Relaxed structures from a DFT study of the aqueous cleavage of the Si-N bond of Si(NHSiH3)(OSiH3)(OH)-NHSiH3 (a cluster model of silicon oxynitride) by OH⁻; 3 further explicit waters

They can include metastable forms and fragments. Learned potentials proposed many of the starting structures.

The reactants' complex (19 H, 2 N, 6 O and 4 Si atoms, charge -1, singlet), relaxed in B3LYP-D4 in a continuum of water:
31
pbc="F F F"
O -0.597 -0.577 1.706
Si 0.021 0.524 0.743
N -0.995 1.855 0.319
Si -1.418 2.386 -1.267
O 0.337 -0.126 -0.779
Si 1.734 -0.417 -1.605
N 1.504 1.18 1.345
Si 2.062 2.799 1.139
O -1.829 -1.797 -1.554
O 0.646 -2.895 1.695
O -2.891 -1.615 0.994
O -0.027 -3.865 -0.834
H -1.116 -1.141 -1.414
H -1.439 2.357 1.087
H -2.147 3.674 -1.137
H -0.219 2.602 -2.116
H -2.299 1.434 -1.995
H 1.363 -1.098 -2.867
H 2.438 0.849 -1.92
H 2.642 -1.291 -0.822
H 2.063 0.585 1.956
H 3.483 2.862 1.571
H 1.973 3.227 -0.28
H 1.302 3.798 1.94
H -2.334 -1.759 -0.706
H 0.192 -1.993 1.719
H 1.593 -2.7 1.749
H -2.029 -1.182 1.305
H -3.573 -0.937 1.113
H -0.682 -3.201 -1.142
H 0.24 -3.538 0.057

The products' complex (19 H, 2 N, 6 O and 4 Si atoms, charge -1, singlet), relaxed in B3LYP-D4 in a continuum of water:
31
pbc="F F F"
O -0.467 1.281 -1.555
Si 0.58 0.286 -0.754
N 0.174 -1.364 -1.064
Si -0.125 -2.612 0.087
O 2.019 0.65 -1.494
Si 3.639 0.558 -1.265
N -3.027 0.926 -0.502
Si -3.872 -0.434 -1.18
O 2.585 -0.602 2.273
O 0.65 0.507 0.825
O -1.604 0.612 2.198
O 1.663 2.848 1.607
H -1.413 1.184 -1.254
H 0.015 -1.623 -2.038
H -1.211 -2.277 1.045
H -0.519 -3.836 -0.656
H 1.077 -2.932 0.906
H 4.066 1.453 -0.16
H 4.307 0.985 -2.518
H 4.053 -0.831 -0.943
H 2.545 -1.552 2.089
H -5.17 -0.749 -0.519
H -4.147 -0.139 -2.608
H -2.998 -1.624 -1.068
H 1.851 -0.209 1.717
H -3.501 1.828 -0.585
H -1.607 1.479 2.627
H -0.738 0.579 1.689
H -2.696 0.821 0.467
H 2.59 2.813 1.329
H 1.281 1.973 1.304

An intermediate (19 H, 2 N, 6 O and 4 Si atoms, charge -1, singlet), relaxed in B3LYP-D4 in a continuum of water:
31
pbc="F F F"
O -1.755 0.095 0.983
Si -0.125 -0.152 0.563
N 1.104 -0.043 1.799
Si 1.862 1.41 2.316
O 0.054 1.6 0.287
Si -0.972 2.853 0.169
N 0.257 -0.426 -1.141
Si 1.126 0.726 -2.095
O 1.993 -3.281 0.136
O -0.285 -1.951 0.771
O -2.335 -0.555 -2.35
O -2.291 -2.988 -0.816
H -2.248 -0.727 1.109
H 1.415 -0.902 2.247
H 0.938 2.431 2.877
H 2.703 2.09 1.295
H 2.786 1.029 3.427
H -2.031 2.637 -0.855
H -0.197 4.058 -0.234
H -1.647 3.169 1.457
H 0.436 -1.397 -1.399
H 2.356 1.274 -1.465
H 1.56 0.009 -3.329
H 0.289 1.868 -2.54
H 2.697 -2.621 0.222
H 1.163 -2.789 0.373
H -0.486 -2.212 1.681
H -1.447 -0.422 -1.929
H -2.904 0.108 -1.93
H -1.561 -2.67 -0.229
H -2.453 -2.22 -1.401

An intermediate (19 H, 2 N, 6 O and 4 Si atoms, charge -1, singlet), relaxed in B3LYP-D4 in a continuum of water:
31
pbc="F F F"
O 0.732 0.957 -1.051
Si 0.642 -0.438 -0.166
N 1.806 -0.837 1.054
Si 3.143 -1.9 0.802
O 1.454 -1.44 -1.324
Si 2.011 -1.21 -2.837
N -0.394 0.664 1.321
Si -1.548 -0.218 2.354
O -0.827 -1.27 -0.265
O -3.17 2.939 1.162
O -1.307 2.551 -0.669
O -2.76 0.471 -1.504
H -0.009 1.637 -0.929
H 1.729 -0.456 1.993
H 4.108 -1.438 -0.229
H 2.762 -3.297 0.47
H 3.881 -1.947 2.097
H 2.623 -2.484 -3.299
H 0.923 -0.851 -3.786
H 3.053 -0.151 -2.906
H -0.87 1.425 0.808
H -0.959 -1.519 2.733
H -2.822 -0.383 1.631
H -1.783 0.574 3.588
H -0.772 -2.041 -0.848
H -1.207 3.377 -1.162
H -3.811 2.23 1.004
H 0.31 1.153 1.885
H -2.47 2.811 0.446
H -2.269 1.312 -1.271
H -2.199 -0.221 -1.103
